Relaxed surfaces of IrPt19Pd4Cu8 (Cmmm)

Miller indices refer to the conventional cell with roughly a = 10.8 Å, b = 11.0 Å, c = 7.7 Å. A slab's termination, or an adsorbate's site, needn't be the most stable one. Unless it was free, the lattice is the bulk crystal's, which may come from another functional.

A (201) slab with NH3 added as an adsorbate (Cu16H3Ir2NPd8Pt38), relaxed in r2SCAN with the first 32 atoms held:
68
Lattice="10.847 0 0 5.4235 9.4828 0 0 0 21.0637" pbc="T T F"
Pd 5.424 7.888 5.848
Pd 2.7 3.153 5.864
Pd 8.147 3.153 5.864
Pd 10.847 7.898 5.866
Pt 1.34 0.785 5.961
Pt 4.082 0.8 5.979
Pt 6.765 0.8 5.979
Pt 9.507 0.785 5.961
Cu 5.424 3.13 5.989
Cu 10.847 3.128 5.994
Pt 4.051 5.531 5.971
Pt 6.796 5.531 5.971
Pt 9.484 5.558 5.988
Pt 12.211 5.558 5.988
Cu 8.126 7.879 5.98
Cu 13.568 7.879 5.98
Pt 2.712 1.577 8.168
Cu 5.424 1.566 8.184
Pt 8.135 1.577 8.168
Cu 10.847 1.588 8.153
Pt 4.067 3.941 8.168
Pt 6.78 3.941 8.168
Pt 9.494 3.975 8.174
Pt 12.2 3.975 8.174
Pt 5.424 6.318 8.168
Cu 8.132 6.318 8.168
Ir 10.847 6.318 8.168
Cu 13.562 6.318 8.168
Pt 6.78 8.695 8.169
Pt 9.494 8.662 8.162
Pt 12.2 8.662 8.162
Pt 14.914 8.695 8.169
Pt 9.493 7.112 10.341
Pt 12.2 7.112 10.341
Pd 2.718 0.007 10.397
Cu 5.423 0.011 10.397
Pd 8.129 0.007 10.397
Cu 10.847 0.015 10.405
Pt 4.074 2.39 10.389
Pt 6.773 2.39 10.389
Pt 9.488 2.38 10.358
Pt 12.206 2.38 10.358
Pd 5.423 4.744 10.419
Cu 8.134 4.753 10.402
Pd 10.847 4.755 10.387
Cu 13.56 4.753 10.402
Pt 6.778 7.126 10.366
Pt 14.915 7.126 10.366
Pt 1.347 0.818 12.614
Pt 4.079 0.823 12.614
Pt 6.768 0.824 12.613
Pt 9.5 0.818 12.614
Cu 2.704 3.217 12.568
Ir 5.423 3.199 12.627
Cu 8.142 3.217 12.57
Pt 10.847 3.194 12.607
Pt 4.047 5.544 12.612
Pt 6.8 5.543 12.611
Pt 9.484 5.566 12.616
Pt 12.21 5.566 12.616
Cu 5.423 7.947 12.578
Pt 8.143 7.927 12.616
Pt 13.551 7.927 12.616
Cu 10.847 7.96 12.575
N 5.419 3.191 14.752
H 4.584 2.72 15.084
H 6.23 2.69 15.099
H 5.432 4.14 15.109

A (201) slab with NH3 added as an adsorbate (Cu16H3Ir2NPd8Pt38), relaxed in r2SCAN with the first 32 atoms held:
68
Lattice="10.847 0 0 5.4235 9.4828 0 0 0 21.0637" pbc="T T F"
Pd 5.424 7.888 5.848
Pd 2.7 3.153 5.864
Pd 8.147 3.153 5.864
Pd 10.847 7.898 5.866
Pt 1.34 0.785 5.961
Pt 4.082 0.8 5.979
Pt 6.765 0.8 5.979
Pt 9.507 0.785 5.961
Cu 5.424 3.13 5.989
Cu 10.847 3.128 5.994
Pt 4.051 5.531 5.971
Pt 6.796 5.531 5.971
Pt 9.484 5.558 5.988
Pt 12.211 5.558 5.988
Cu 8.126 7.879 5.98
Cu 13.568 7.879 5.98
Pt 2.712 1.577 8.168
Cu 5.424 1.566 8.184
Pt 8.135 1.577 8.168
Cu 10.847 1.588 8.153
Pt 4.067 3.941 8.168
Pt 6.78 3.941 8.168
Pt 9.494 3.975 8.174
Pt 12.2 3.975 8.174
Pt 5.424 6.318 8.168
Cu 8.132 6.318 8.168
Ir 10.847 6.318 8.168
Cu 13.562 6.318 8.168
Pt 6.78 8.695 8.169
Pt 9.494 8.662 8.162
Pt 12.2 8.662 8.162
Pt 14.914 8.695 8.169
Pt 9.496 7.11 10.337
Pd 2.724 0.003 10.403
Cu 5.427 0.02 10.404
Cu 10.847 0.013 10.401
Pt 4.066 2.387 10.364
Pt 6.788 2.393 10.358
Pt 9.492 2.386 10.352
Pt 12.205 2.381 10.359
Pd 5.425 4.773 10.388
Cu 8.135 4.76 10.41
Pd 10.845 4.759 10.383
Cu 13.563 4.756 10.397
Pt 6.778 7.13 10.37
Pt 12.203 7.119 10.361
Pt 14.895 7.138 10.408
Pd 13.546 9.476 10.428
Ir 5.429 3.178 12.507
Cu 10.839 7.987 12.532
Pt 1.357 0.817 12.616
Pt 9.518 0.849 12.601
Pt 4.081 0.856 12.63
Pt 6.772 0.896 12.628
Cu 2.716 3.194 12.6
Cu 8.145 3.225 12.594
Pt 10.856 3.201 12.608
Pt 4.067 5.466 12.627
Pt 6.795 5.511 12.629
Pt 12.228 5.539 12.598
Pt 9.49 5.573 12.62
Cu 5.46 7.942 12.562
Pt 8.15 7.922 12.617
Pt 13.601 7.926 12.713
N 13.483 7.963 14.843
H 12.601 7.568 15.149
H 14.241 7.402 15.218
H 13.563 8.915 15.183
